Relaxed structures: P4/mmm TiAl(101) on P63/mmc Ti(0001)

2 cells of TiAl(101) on 4 of Ti(0001), with [010] along [11-20]; the film is strained by +4.4% and +2.8% in the plane and −1.3% along its normal. The learned potential PET-MAD placed the film on the substrate, for up to three pairs of terminations. DFT then relaxed up to 6 Å on each side of the interface, with the rest of the substrate held and the rest of the film rigid, and the same atoms of each slab alone.

The interface (10 Al and 30 Ti atoms), relaxed in r2SCAN+rVV10:
40
Lattice="5.86 0 0 -2.93 5.0749 0 0 0 33.6" pbc="T T F"
Ti 1.456 0.847 6.539
Ti 4.386 0.847 6.539
Ti -0.009 3.385 6.539
Ti 2.921 3.385 6.539
Ti 0 1.69 8.71
Ti 2.93 1.69 8.71
Ti -1.465 4.228 8.71
Ti 1.465 4.228 8.71
Ti 1.465 0.846 11.069
Ti 4.395 0.846 11.069
Ti 0 3.383 11.069
Ti 2.93 3.383 11.069
Ti 0 1.702 13.354
Ti 2.93 1.702 13.354
Ti -1.463 4.222 13.389
Ti 1.468 4.222 13.389
Ti 1.462 0.868 15.644
Ti 4.391 0.868 15.644
Ti 0 3.389 15.664
Ti 2.93 3.389 15.664
Ti -0.003 1.579 17.958
Ti 2.927 1.579 17.958
Al -1.465 4.159 17.964
Al 1.465 4.159 17.964
Al 1.462 0.668 20.235
Al 4.392 0.668 20.235
Ti -0.004 3.234 20.229
Ti 2.926 3.234 20.229
Al 1.461 2.296 22.516
Al 4.391 2.296 22.516
Ti -0.002 4.833 22.513
Ti 2.929 4.833 22.513
Ti -0.003 1.409 24.771
Ti 2.927 1.409 24.771
Al -1.469 3.941 24.787
Al 1.461 3.941 24.787
Ti -0.003 3.04 26.987
Ti 2.927 3.04 26.987
Al 1.462 0.481 27.099
Al 4.392 0.481 27.099

The strained slab of P4/mmm TiAl(101) alone (10 Al and 10 Ti atoms), relaxed in r2SCAN+rVV10:
20
Lattice="5.86 0 0 -2.93 5.0749 0 0 0 22.4" pbc="T T F"
Al -1.471 4.196 6.614
Al 1.459 4.196 6.614
Ti -0.006 1.632 6.721
Ti 2.924 1.632 6.721
Al 1.462 0.705 8.916
Al 4.391 0.705 8.916
Ti -0.004 3.244 8.92
Ti 2.926 3.244 8.92
Al 1.464 2.329 11.198
Al 4.394 2.329 11.198
Ti 0.002 4.867 11.196
Ti 2.932 4.867 11.196
Ti 0 1.442 13.454
Ti 2.93 1.442 13.454
Al -1.466 3.975 13.47
Al 1.464 3.975 13.47
Ti 0 3.074 15.67
Ti 2.93 3.074 15.67
Al 1.465 0.515 15.782
Al 4.395 0.515 15.782
